Relaxed structures: C2/m CuAl(001) on I4/mcm Cr5B3(112)

4 cells of CuAl(001) on 2 of Cr5B3(112), with [110] along [11-1]; the film is strained by +2.6% and −4.3% in the plane and +1.3% along its normal. The learned potential PET-MAD placed the film on the substrate, for up to three pairs of terminations. DFT then relaxed up to 6 Å on each side of the interface, with the rest of the substrate held and the rest of the film rigid, and the same atoms of each slab alone.

The interface (Al60B48Cr80Cu60), relaxed in r2SCAN+rVV10:
248
Lattice="6.2281 0 0 0 15.2858 0 0 0 40.96" pbc="T T F"
B 4.266 1.076 6.605
B 4.266 2.751 6.605
B 4.266 8.719 6.605
B 4.266 10.394 6.605
Cr 2.36 1.913 6.705
Cr 2.36 9.556 6.705
B 1.188 0.098 6.846
B 1.188 3.731 6.848
B 1.188 7.741 6.846
B 1.188 11.374 6.848
Cr 0.005 1.912 6.895
Cr 0.005 9.555 6.895
B 4.806 5.733 7.323
B 4.806 13.376 7.323
Cr 3.174 4.392 7.454
Cr 3.174 7.074 7.456
Cr 3.174 12.035 7.454
Cr 3.174 14.717 7.456
Cr 0.836 5.734 7.684
Cr 0.836 13.377 7.684
Cr 5.489 3.856 7.938
Cr 5.489 7.611 7.936
Cr 5.489 11.499 7.938
Cr 5.489 15.254 7.936
Cr 3.937 1.911 8.585
Cr 3.937 9.554 8.585
Cr 1.57 0.623 8.842
Cr 1.569 3.197 8.841
Cr 1.57 8.266 8.842
Cr 1.569 10.84 8.841
B 6.052 1.911 8.943
B 6.052 9.554 8.943
Cr 4.668 5.732 9.475
Cr 4.668 13.375 9.475
B 3.522 3.832 9.602
B 0.379 4.83 9.588
B 0.379 6.633 9.588
B 3.522 7.633 9.601
B 3.522 11.475 9.602
B 0.379 12.473 9.588
B 0.379 14.276 9.588
B 3.522 15.276 9.601
Cr 2.344 5.733 9.755
Cr 2.344 13.376 9.755
B 0.915 1.911 10.369
B 0.915 9.554 10.369
Cr 5.463 0.575 10.478
Cr 5.462 3.245 10.478
Cr 5.463 8.218 10.478
Cr 5.462 10.888 10.478
Cr 3.075 1.912 10.73
Cr 3.075 9.555 10.73
Cr 1.541 3.83 11.137
Cr 1.541 7.636 11.139
Cr 1.541 11.473 11.137
Cr 1.541 15.278 11.139
Cr 0.034 5.732 11.528
Cr 0.034 13.375 11.528
Cr 3.847 4.422 11.745
Cr 3.847 7.042 11.745
Cr 3.847 12.065 11.745
Cr 3.847 14.685 11.745
B 2.157 5.732 11.916
B 2.157 13.375 11.916
Cr 0.771 1.911 12.477
Cr 0.771 9.554 12.477
B 5.825 0 12.628
B 2.711 1.009 12.628
B 2.711 2.813 12.628
B 5.825 3.821 12.628
B 5.825 7.643 12.628
B 2.711 8.652 12.628
B 2.711 10.456 12.628
B 5.825 11.464 12.628
Cr 4.65 1.903 12.787
Cr 4.646 9.559 12.803
B 3.267 5.734 13.33
B 3.272 13.373 13.342
Cr 1.578 4.42 13.499
Cr 1.571 7.043 13.502
Cr 1.572 12.069 13.524
Cr 1.58 14.681 13.513
Cr 5.388 5.733 13.717
Cr 5.396 13.378 13.756
Cr 3.89 3.812 14.117
Cr 3.887 7.647 14.135
Cr 3.872 11.469 14.169
Cr 3.891 15.278 14.152
Cr 2.373 1.9 14.532
Cr 2.356 9.572 14.546
Cr 6.205 0.607 14.79
Cr 6.193 3.201 14.761
Cr 6.181 8.264 14.765
Cr 6.169 10.882 14.796
B 4.519 1.897 14.942
B 4.484 9.567 14.983
Cr 3.113 5.717 15.466
Cr 3.124 13.372 15.497
B 1.923 3.819 15.62
B 5.069 4.805 15.606
B 5.061 6.629 15.63
B 1.932 7.644 15.63
Cr 0.766 5.727 15.744
B 1.91 11.478 15.694
B 5.055 12.483 15.693
B 5.084 14.3 15.698
B 1.953 15.273 15.655
Cr 0.762 13.388 15.792
Cr 3.879 3.219 16.438
Cr 3.937 0.597 16.508
B 5.577 1.93 16.515
Cr 3.872 8.189 16.48
B 5.546 9.555 16.463
Cr 1.478 1.903 16.645
Cr 3.873 10.89 16.58
Cr 1.398 9.566 16.677
Cr 0.142 7.62 17.029
Cr 0.07 3.852 17.119
Cr 0.162 0.057 17.192
Cr 6.217 11.499 17.242
Cr 4.702 5.652 17.434
Cr 4.684 13.392 17.56
Cr 2.29 4.433 17.686
Cr 2.303 6.967 17.722
Cr 2.422 14.563 17.723
Cr 2.275 12.083 17.811
B 0.601 5.705 17.939
B 0.645 13.442 17.901
Cu 5.184 9.203 18.531
Al 2.719 9.424 18.673
Cu 2.69 1.646 18.766
Cu 4.448 3.413 18.881
Cu 4.783 0.332 19.005
Al 0.265 2.165 19.018
Cu 5.843 6.875 19.295
Cu 0.769 10.58 19.288
Al 4.392 11.324 19.304
Cu 3.621 5.629 19.498
Cu 6.132 12.868 19.686
Al 3.665 13.772 19.94
Al 1.067 15.058 19.922
Al 2.36 3.699 20.182
Al 3.963 7.811 20.265
Al 1.544 6.279 20.371
Al 5.409 4.706 20.715
Al 0.489 8.716 20.704
Al 4.116 1.827 20.818
Al 1.946 11.907 20.833
Cu 1.676 1.868 21.635
Cu 4.201 12.105 21.743
Cu 5.781 0.462 21.785
Cu 4.665 9.667 21.815
Cu 1.106 4.391 22.041
Cu 3.293 5.752 21.984
Cu 2.508 8.168 22.036
Cu 0.193 13.432 21.964
Al 5.877 2.635 23.075
Al 4.71 7.487 23.147
Al 6.214 11.285 23.121
Al 4.272 14.148 23.139
Al 1.622 15.125 23.141
Cu 3.726 1.22 23.188
Al 3.176 3.57 23.158
Cu 0.544 8.929 23.225
Al 2.699 10.358 23.184
Cu 2.178 12.717 23.242
Cu 5.27 5.048 23.257
Al 1.09 6.536 23.258
Cu 5.711 0.557 24.488
Cu 1.748 1.932 24.538
Cu 1.04 4.378 24.488
Cu 3.305 5.754 24.538
Cu 2.597 8.2 24.488
Cu 4.862 9.575 24.538
Cu 4.154 12.021 24.488
Cu 0.191 13.397 24.538
Al 3.665 1.288 25.831
Al 5.222 5.109 25.831
Al 0.551 8.93 25.831
Al 2.108 12.752 25.831
Al 0.049 2.539 26.037
Al 1.606 6.36 26.037
Al 3.163 10.182 26.037
Al 4.72 14.003 26.037
Al 2.656 3.788 26.238
Al 4.213 7.61 26.238
Al 5.77 11.431 26.238
Al 1.099 15.253 26.238
Cu 4.572 3.143 27.531
Cu 6.129 6.965 27.531
Cu 1.458 10.786 27.531
Cu 3.015 14.608 27.531
Cu 5.279 0.698 27.581
Cu 0.608 4.52 27.581
Cu 2.165 8.341 27.581
Cu 3.722 12.163 27.581
Cu 1.049 0.001 28.875
Al 3.149 1.441 28.858
Al 0.511 2.385 28.895
Cu 2.606 3.822 28.875
Al 4.706 5.262 28.858
Al 2.068 6.206 28.895
Cu 4.163 7.644 28.875
Al 0.035 9.084 28.858
Al 3.625 10.028 28.895
Cu 5.72 11.465 28.875
Al 1.592 12.905 28.858
Al 5.183 13.849 28.895
Cu 5.298 0.702 30.178
Cu 4.604 3.127 30.172
Cu 0.627 4.524 30.178
Cu 6.16 6.948 30.172
Cu 2.184 8.345 30.178
Cu 1.489 10.77 30.172
Cu 3.741 12.167 30.178
Cu 3.046 14.591 30.172
Al 0.996 0.043 31.447
Al 2.553 3.865 31.447
Al 4.11 7.686 31.447
Al 5.667 11.508 31.447
Al 3.588 1.305 31.68
Al 5.145 5.127 31.68
Al 0.474 8.948 31.68
Al 2.031 12.77 31.68
Al 6.212 2.566 31.919
Al 1.541 6.387 31.919
Al 3.098 10.208 31.919
Al 4.655 14.03 31.919
Cu 1.915 1.899 33.248
Cu 3.471 5.72 33.248
Cu 5.029 9.541 33.248
Cu 0.357 13.363 33.248
Cu 4.118 3.314 33.266
Cu 5.675 7.136 33.266
Cu 1.004 10.957 33.266
Cu 2.561 14.779 33.266
Al 0.391 0.245 34.326
Al 1.948 4.066 34.326
Al 3.505 7.888 34.326
Al 5.062 11.709 34.326
Al 4.055 1.177 34.454
Cu 6.129 2.623 34.455
Al 5.612 4.999 34.454
Cu 1.458 6.445 34.455
Al 0.941 8.82 34.454
Cu 3.015 10.266 34.455
Al 2.498 12.642 34.454
Cu 4.572 14.088 34.455
